Relaxed structures: Fm-3m Ag(110) on I-42d CuGaSe2(110)

4 cells of Ag(110) on 1 of CuGaSe2(110), with [1-11] along [1-11]; the film is strained by −3.1% and −4.4% in the plane and +4.4% along its normal. The learned potential PET-MAD placed the film on the substrate, for up to three pairs of terminations. DFT then relaxed up to 6 Å on each side of the interface, with the rest of the substrate held and the rest of the film rigid, and the same atoms of each slab alone.

The interface (32 Ag, 12 Cu, 12 Ga and 24 Se atoms), relaxed in r2SCAN+rVV10:
80
Lattice="6.7912 0 0 -2.1829 6.4309 0 0 0 48" pbc="T T F"
Se 3.39 2.473 6.626
Se -1.146 5.7 6.967
Ga 3.076 0.388 7.546
Cu 5.298 3.41 7.571
Cu 2.5 3.028 8.768
Ga 6.724 0.004 8.965
Se 0.098 2.423 8.98
Se 2.306 5.522 8.976
Se 3.437 2.401 10.911
Ga -1.067 3.226 10.936
Cu 1.205 6.423 10.921
Se -1.071 5.647 10.956
Cu 0 0 12.914
Se 0.021 2.399 12.93
Ga 2.304 3.215 12.914
Se 2.343 5.639 12.899
Ga 3.396 0 14.892
Se 3.435 2.424 14.907
Cu -1.091 3.215 14.892
Se -1.07 5.615 14.877
Ga 0 0 16.87
Se 0.039 2.424 16.855
Cu 2.304 3.215 16.87
Se 2.326 5.615 16.885
Cu 3.396 0 18.848
Se 3.417 2.399 18.833
Ga -1.091 3.215 18.848
Se -1.052 5.639 18.863
Cu 0 0 20.826
Se 0.021 2.399 20.841
Ga 2.304 3.215 20.826
Se 2.343 5.639 20.811
Ga 3.396 0 22.804
Se 3.435 2.424 22.819
Cu -1.091 3.215 22.804
Se -1.07 5.615 22.788
Se 0.027 2.438 24.747
Ga 0.01 0.018 24.781
Cu 2.287 3.213 24.775
Se 2.34 5.605 24.786
Se 3.38 2.388 26.728
Ga 5.631 3.239 26.708
Cu 3.487 0.006 26.774
Se -1.048 5.672 26.79
Cu 6.281 0.071 28.318
Se -0.071 2.389 28.674
Se 2.084 5.438 28.806
Ga 2.538 2.956 28.985
Ag 3.565 0.829 30.709
Ag -0.909 3.91 30.799
Ag 3.715 5.644 30.915
Ag 1.318 2.271 31.14
Ag 3.626 3.164 32.339
Ag 1.375 4.805 32.363
Ag -0.886 6.291 32.413
Ag 5.819 1.522 32.461
Ag 3.552 0.743 33.864
Ag 1.332 2.353 33.934
Ag -0.912 3.934 33.867
Ag 3.616 5.535 33.893
Ag 5.832 1.528 35.412
Ag 3.605 3.149 35.391
Ag 1.346 4.763 35.393
Ag -0.893 6.358 35.405
Ag 3.564 0.735 36.904
Ag 1.321 2.343 36.904
Ag -0.923 3.951 36.904
Ag 3.625 5.559 36.904
Ag 5.839 1.537 38.4
Ag 3.596 3.145 38.4
Ag 1.352 4.752 38.4
Ag -0.891 6.36 38.4
Ag 3.565 0.733 39.94
Ag 1.322 2.341 39.94
Ag -0.922 3.949 39.94
Ag 3.626 5.556 39.94
Ag 5.837 1.536 41.372
Ag 3.593 3.144 41.372
Ag 1.35 4.752 41.372
Ag -0.894 6.359 41.372

The slab of I-42d CuGaSe2(110) alone (12 Cu, 12 Ga and 24 Se atoms), relaxed in r2SCAN+rVV10:
48
Lattice="6.7912 0 0 -2.1829 6.4309 0 0 0 35.84" pbc="T T F"
Se 3.39 2.473 6.685
Se -1.146 5.7 7.027
Ga 3.076 0.388 7.605
Cu 5.298 3.41 7.631
Cu 2.5 3.028 8.827
Ga 6.724 0.004 9.024
Se 0.098 2.423 9.04
Se 2.306 5.522 9.035
Se 3.437 2.401 10.971
Ga -1.067 3.226 10.995
Se -1.071 5.647 11.015
Cu 1.205 6.423 10.98
Cu 0 0 12.974
Se 0.021 2.399 12.989
Ga 2.304 3.215 12.974
Se 2.343 5.639 12.958
Se -1.07 5.615 14.936
Ga 3.396 0 14.952
Se 3.435 2.424 14.967
Cu -1.091 3.215 14.952
Ga 0 0 16.929
Se 0.039 2.424 16.914
Cu 2.304 3.215 16.929
Se 2.326 5.615 16.945
Cu 3.396 0 18.907
Se 3.417 2.399 18.892
Ga -1.091 3.215 18.907
Se -1.052 5.639 18.923
Cu 0 0 20.885
Se 0.021 2.399 20.901
Ga 2.304 3.215 20.885
Se 2.343 5.639 20.87
Se -1.07 5.615 22.848
Ga 3.396 0 22.863
Se 3.435 2.424 22.878
Cu -1.091 3.215 22.863
Ga 0.025 0.007 24.843
Se 0.018 2.427 24.823
Cu 2.292 3.203 24.858
Se 2.347 5.613 24.863
Se 3.4 2.299 26.798
Ga 5.634 3.213 26.814
Se -0.989 5.633 26.797
Cu 1.414 6.237 27.011
Cu 6.389 0.176 28.21
Ga 1.988 3.595 28.226
Se -0.048 2.472 28.806
Se 2.298 5.68 29.155

The strained slab of Fm-3m Ag(110) alone (32 Ag atoms), relaxed in r2SCAN+rVV10:
32
Lattice="6.7912 0 0 -2.1829 6.4309 0 0 0 24" pbc="T T F"
Ag 3.549 0.741 6.774
Ag 1.306 2.349 6.774
Ag -0.939 3.955 6.774
Ag 3.608 5.562 6.774
Ag 5.824 1.543 8.206
Ag 3.581 3.152 8.21
Ag 1.338 4.759 8.209
Ag -0.906 6.368 8.204
Ag 3.615 5.565 9.75
Ag 3.552 0.738 9.751
Ag 1.308 2.345 9.75
Ag -0.934 3.956 9.751
Ag 5.826 1.543 11.246
Ag 3.583 3.151 11.245
Ag 1.34 4.758 11.246
Ag -0.904 6.366 11.249
Ag 3.553 0.739 12.757
Ag 1.309 2.346 12.757
Ag -0.934 3.954 12.757
Ag 3.614 5.562 12.757
Ag 5.828 1.54 14.254
Ag 3.584 3.148 14.254
Ag 1.341 4.755 14.254
Ag -0.903 6.363 14.254
Ag 3.554 0.736 15.794
Ag 1.31 2.344 15.794
Ag -0.934 3.952 15.794
Ag 3.614 5.559 15.794
Ag 5.825 1.539 17.226
Ag 3.582 3.147 17.226
Ag 1.338 4.755 17.226
Ag -0.905 6.362 17.226
